Relaxed structures: amorphous Zn52Sn29Ga19 oxide

A learned potential made each cell by melting and quenching, and DFT then relaxed it at 0 K.

A cell of the glass, with its volume free (Ga8O58Sn12Zn22), relaxed in r2SCAN+rVV10:
100
Lattice="10.7034 0 0 0 10.7034 0 0 0 10.7034" pbc="T T T"
O 3.398 1.1 0.182
O 0.221 8.635 0.279
O 0.369 0.605 0.359
O 2.057 3.53 0.424
Zn 8.272 4.427 0.536
Sn 5.709 6.617 0.646
O 2.896 9.004 0.629
Zn 7.9 9.447 0.674
O 1.228 6.125 0.915
O 4.524 4.916 1.146
Sn 10.028 7 1.129
Ga 9.745 1.579 1.18
Ga 6.78 1.494 1.353
Sn 1.333 9.98 1.476
Sn 0.763 4.312 1.703
O 8.358 0.449 1.782
O 8.398 8.056 1.889
Zn 4.316 9.536 1.91
Zn 3.604 1.696 1.97
O 9.522 5.019 2.032
O 5.464 0.478 2.209
O 5.35 7.94 2.198
O 6.85 3.077 2.284
O 0.098 2.464 2.38
O 6.728 5.769 2.361
O 2.733 0.104 2.719
Sn 5.257 4.331 2.955
O 10.61 7.026 3.08
O 0.138 9.769 3.087
O 3.788 2.961 3.323
Sn 7.058 7.464 3.372
Zn 8.932 10.139 3.616
O 0.901 4.559 3.706
O 2.675 8.379 3.734
O 3.845 5.536 3.845
Ga 9.789 5.552 3.933
Zn 6.153 0.393 4.023
Ga 0.825 8.284 4.008
Zn 7.668 3.035 4.104
O 7.104 9.298 4.148
Zn 0.038 2.793 4.288
O 7.923 1.144 4.535
Zn 2.66 4.143 4.467
Ga 3.755 7.15 4.59
Zn 2.902 10.262 4.55
O 6.18 4.099 4.734
O 9.209 3.993 4.807
O 8.474 6.733 4.806
O 5.664 7.278 4.992
O 4.788 10.309 5.259
O 9.435 9.586 5.516
O 0.558 7.489 5.624
O 10.651 1.585 5.68
Ga 6.058 8.981 5.826
Zn 6.23 5.535 5.989
O 1.908 10.127 6.185
O 2.068 4.289 6.269
O 3.042 7.373 6.282
Sn 8.808 0.646 6.36
Sn 9.457 7.776 6.478
Zn 8.675 3.962 6.715
O 3.167 1.783 6.768
O 7.053 10.254 6.869
Zn 4.385 0.365 7.021
Ga 1.617 8.484 7.018
Sn 1.216 1.135 7.2
Zn 3.629 3.574 7.249
O 4.706 5.234 7.238
O 9.905 5.536 7.249
O 8.079 2.251 7.36
O 7.306 5.017 7.533
O 5.391 8.262 7.51
Sn 0.889 4.706 7.778
O 7.975 7.814 7.804
O 10.042 0.511 7.963
Sn 3.952 6.904 8.003
O 0.022 8.348 7.985
O 0.927 2.836 8.434
O 2.654 8.316 8.664
Sn 6.741 9.309 8.668
Zn 5.976 4.39 8.762
Zn 8.261 6.18 8.825
O 5.024 10.619 8.777
O 1.767 0.214 8.889
O 2.236 5.59 8.925
Zn 8.38 1.659 9.212
O 4.3 3.478 9.19
Zn 10.415 9.813 9.285
Zn 3.31 10.01 9.622
O 8.281 10.241 9.658
Zn 4.854 1.674 9.774
O 4.206 6.51 9.987
Zn 1.69 1.852 10.083
O 6.842 5.346 10.246
O 6.661 1.857 10.289
O 9.447 5.966 10.266
Zn 1.983 7.41 10.324
Ga 3.363 4.677 10.357
O 6.439 8.361 10.437
O 9.186 2.793 10.65

A cell of the glass, with its volume free (Ga8O57Sn12Zn21), relaxed in r2SCAN+rVV10:
98
Lattice="10.4733 0 0 0 10.4733 0 0 0 10.4733" pbc="T T T"
Ga 6.724 7.436 0.043
O 6.605 3.47 0.08
Sn 2.296 0.589 0.242
O 3.769 2.053 0.208
O 3.582 9.485 0.337
O 10.313 6.896 0.545
O 9.007 1.005 0.64
O 5.142 6.632 0.598
O 0.778 9.744 0.77
O 6.27 0.234 0.863
O 0.762 3.93 0.942
Zn 5.468 2.086 1.189
Zn 2.775 3.444 1.335
O 2.74 6.616 1.312
O 7.894 8.201 1.339
Zn 10.422 2.078 1.435
Ga 4.817 9.777 1.625
Zn 7.119 4.547 1.687
Sn 0.984 5.787 1.691
Zn 7.986 10.257 1.873
O 1.803 1.614 2.018
O 9.016 5.166 2.295
Ga 8.96 7.059 2.396
O 4.011 4.437 2.469
Sn 4.395 6.501 2.593
Zn 0.692 9.198 2.588
O 4.324 0.725 2.732
O 6.257 2.987 2.771
O 5.01 8.471 2.887
O 9.094 2.355 2.957
O 6.327 5.851 2.977
O 0.347 7.333 3.006
O 9.488 9.983 3.314
O 1.237 4.837 3.436
O 7 0.064 3.672
Ga 2.775 1.105 3.667
Sn 9.902 4.002 3.794
Ga 4.795 3.569 3.973
Sn 7.405 2.045 4.141
O 1.584 10.147 4.064
O 8.405 7.166 4.21
Zn 5.226 9.905 4.312
O 3.341 6.759 4.375
Zn 8.002 8.998 4.431
O 3.163 2.778 4.504
O 0.613 2.399 4.642
Zn 1.323 6.573 4.611
O 8.104 4.026 4.798
Sn 10.291 0.536 4.871
Sn 7.074 5.823 4.932
O 5.699 2.239 5.172
O 5.277 4.842 5.292
O 3.768 0.184 5.374
O 0.082 4.89 5.587
O 8.663 1.599 5.712
O 6.025 7.364 5.715
Zn 2.497 9.229 5.816
Sn 1.862 3.476 5.888
O 8.992 9.508 6.027
Sn 4.259 6.349 6.212
O 1.204 7.734 6.179
O 6.293 10.297 6.392
O 0.815 0.154 6.583
O 2.641 5.166 6.634
Sn 4.812 1.338 6.745
Ga 7.985 0.327 6.909
O 7.716 5.477 6.968
O 3.89 8.22 6.953
Sn 9.381 4.29 7.093
Zn 10.414 8.823 7.131
O 2.934 2.236 7.266
Zn 5.917 8.531 7.257
O 0.503 2.977 7.375
Zn 1.52 6.455 7.65
Ga 1.375 1.271 7.962
O 5.518 2.945 7.96
O 4.964 5.81 8.294
O 0.03 5.412 8.42
O 4.634 0.325 8.456
O 8.314 3.417 8.494
Sn 6.598 4.577 8.617
O 8.064 0.517 8.707
Zn 3.578 9.095 8.732
O 9.92 8.481 8.917
O 1.945 10.187 8.858
Zn 3.894 3.048 8.979
O 2.509 7.306 9.11
O 6.332 8.539 9.12
Zn 0.988 3.918 9.434
Zn 9.308 6.65 9.378
Zn 6.25 10.462 9.412
O 1.005 1.917 9.718
O 2.906 4.478 9.832
O 7.598 5.938 9.846
Zn 8.034 2.182 9.937
Ga 3.738 6.145 9.901
Zn 9.555 10.085 9.899
Zn 1.154 8.189 10.151

A cell of the glass, with its volume free (Ga8O57Sn12Zn21), relaxed in r2SCAN+rVV10:
98
Lattice="10.641 0 0 0 10.641 0 0 0 10.641" pbc="T T T"
Zn 7.839 0.572 0.011
Ga 1.686 0.028 0.206
O 2.931 5.178 0.3
Zn 5.87 2.84 0.388
O 1.804 7.807 0.382
O 6.621 9.761 0.378
Zn 2.758 3.133 0.48
Sn 7.321 7.938 0.628
Zn 10.527 2.245 0.915
Ga 4.666 5.773 0.965
O 7.905 6.085 1.036
O 9.273 8.547 0.954
Zn 4.848 10.281 1.005
O 10.601 5.556 1.321
O 5.516 7.444 1.347
O 9.175 0.765 1.386
O 5.441 1.395 1.627
O 5.66 4.344 1.565
Sn 1.718 6.385 1.797
O 1.184 10.433 1.955
O 3.01 3.435 2.351
O 3.595 6.343 2.526
Sn 10.05 9.6 2.467
O 0.094 2.935 2.726
O 4.246 9.547 2.827
Zn 9.762 4.705 2.899
Zn 4.482 2.326 2.961
O 0.993 8.019 3.006
Zn 8.809 1.819 3.115
O 8.154 3.605 3.056
Ga 6.6 4.516 3.133
Sn 4.907 7.637 3.304
Zn 2.365 9.542 3.271
O 1.281 5.377 3.657
O 6.584 8.654 3.763
O 9.836 0.347 3.92
Sn 1.736 3.297 3.867
O 6.276 6.156 3.902
Zn 5.789 10.399 4.025
O 9.227 8.483 4.095
O 3.143 1.774 4.298
O 5.648 3.414 4.352
O 9.122 5.843 4.443
Zn 0.027 7.068 4.442
O 7.281 0.911 4.515
Sn 7.684 7.357 4.893
O 3.817 7.399 5.066
O 2.107 10.031 5.137
Zn 0.612 0.579 5.184
Zn 2.433 6.061 5.216
Zn 8.687 10.161 5.298
O 0.526 2.471 5.354
Ga 6.629 2.278 5.531
O 2.539 4.159 5.714
O 4.789 10.117 5.712
Ga 3.479 0.783 5.793
Zn 4.444 3.893 5.862
Zn 8.853 4.743 6.009
O 0.89 6.931 6.245
O 7.627 8.96 6.331
O 5.059 2.08 6.534
O 7.543 6.159 6.508
Ga 4.171 8.54 6.471
Zn 1.273 8.831 6.533
O 7.909 3.07 6.617
O 10.368 10.04 6.598
Sn 1.147 2.898 7.191
O 2.492 1.336 7.323
O 10.282 4.428 7.301
O 5.005 4.884 7.417
O 5.438 7.895 7.634
O 2.852 9.091 7.675
Ga 0.838 5.863 7.897
O 10.234 1.856 8.101
Sn 6.832 9.348 8.136
Sn 6.444 6.156 8.181
Ga 10.095 0.014 8.292
O 2.598 6.52 8.29
Zn 5.473 1.998 8.431
O 5.426 0.047 8.504
Sn 8.646 3.071 8.528
Zn 3.468 0.133 8.557
O 1.806 4.127 8.566
O 8.351 10.488 8.82
Sn 3.634 4.901 8.946
O 7.876 4.911 8.961
O 10.332 6.588 9.196
O 7.448 7.706 9.24
Zn 2.837 8.103 9.429
O 0.562 9.89 9.54
O 7.125 2.2 9.595
O 4.319 3.06 9.696
O 5.156 5.985 9.771
O 9.6 3.461 10.298
Zn 0.037 8.162 10.265
Sn 9.275 5.416 10.442
O 3.358 10.039 10.363
O 1.506 1.824 10.582
